Relaxed crystal structures

TlSbO3 (R-3), relaxed in r2SCAN:
{"group": "R-3", "cell": {"a": 5.331, "c": 22.293}, "sites": [["Tl", "6c", 0, 0, 0.1182], ["Sb", "6c", 0, 0, 0.3334], ["O", "18f", 0.3809, 0, 0.0497]]}

GeSb2O6 (P312), relaxed in r2SCAN:
{"group": "P312", "cell": {"a": 5.124, "c": 4.887}, "sites": [["Sb", "1a", 0, 0, 0], ["Ge", "1d", "1/3", "2/3", 0.5], ["Sb", "1f", "2/3", "1/3", 0.5], ["O", "6l", 0.3612, -0.0118, 0.2822]]}
